Relaxed crystal structures

Ca4Ni2RhC5 (C2/m), relaxed in r2SCAN:
{"group": "C2/m", "cell": {"a": 11.033, "b": 3.918, "c": 9.66, "beta": 113.18}, "sites": [["Ca", "4i", 0.0991, 0, 0.3938], ["Ca", "4i", 0.2526, 0, 0.8365], ["Ni", "4i", 0.4577, 0, 0.1651], ["Rh", "2a", 0, 0, 0], ["C", "2b", 0, 0.5, 0], ["C", "4i", 0.3263, 0, 0.3908], ["C", "4i", 0.3967, 0, 0.3113]]}

Ni2Rh7 (P-31m), relaxed in r2SCAN:
{"group": "P-31m", "cell": {"a": 4.605, "c": 6.469}, "sites": [["Ni", "2c", "1/3", "2/3", 0], ["Rh", "1a", 0, 0, 0], ["Rh", "6k", 0.3335, 0, 0.3275]]}

NiRh3 (I4/mmm), relaxed in r2SCAN:
{"group": "I4/mmm", "cell": {"a": 3.737, "c": 7.485}, "sites": [["Ni", "2a", 0, 0, 0], ["Rh", "2b", 0, 0, 0.5], ["Rh", "4d", 0, 0.5, 0.25]]}

Ni3Rh13 (Amm2), relaxed in r2SCAN:
{"group": "Amm2", "cell": {"a": 7.501, "b": 7.512, "c": 7.536}, "sites": [["Ni", "2a", 0, 0, 0], ["Ni", "4c", 0.2487, 0, 0.2455], ["Rh", "2a", 0, 0, 0.4961], ["Rh", "2b", 0.5, 0, -0.001], ["Rh", "2b", 0.5, 0, 0.4948], ["Rh", "4c", 0.2484, 0, 0.7487], ["Rh", "4d", 0, 0.2465, 0.2468], ["Rh", "4e", 0.5, 0.2481, 0.2474], ["Rh", "8f", 0.2487, 0.249, 0.9973]]}

CaRh (Cmcm), relaxed in r2SCAN:
{"group": "Cmcm", "cell": {"a": 8.618, "b": 7.109, "c": 5.362}, "sites": [["Ca", "8g", 0.184, 0.3433, 0.25], ["Rh", "4a", 0, 0, 0], ["Rh", "4c", 0, 0.6845, 0.25]]}

Ca5Ni3 (C2/m), relaxed in r2SCAN:
{"group": "C2/m", "cell": {"a": 19.001, "b": 3.967, "c": 11.558, "beta": 103.01}, "sites": [["Ca", "4i", -0.0161, 0, 0.7735], ["Ca", "4i", 0.2047, 0, 0.864], ["Ca", "4i", 0.3974, 0, 0.9729], ["Ca", "4i", 0.1002, 0, 0.5743], ["Ca", "4i", 0.3036, 0, 0.6324], ["Ni", "4i", 0.5972, 0, 0.7601], ["Ni", "4i", 0.8155, 0, 0.8174], ["Ni", "4i", 0.7024, 0, 0.6858]]}

Ca3Ni2 (C2/m), relaxed in r2SCAN:
{"group": "C2/m", "cell": {"a": 13.446, "b": 4.152, "c": 9.526, "beta": 111.52}, "sites": [["Ca", "4i", 0.1306, 0, 0.9996], ["Ca", "4i", 0.3895, 0, 0.3082], ["Ca", "4i", 0.1374, 0, 0.3737], ["Ni", "4i", 0.5447, 0, 0.1304], ["Ni", "4i", 0.7285, 0, 0.2432]]}
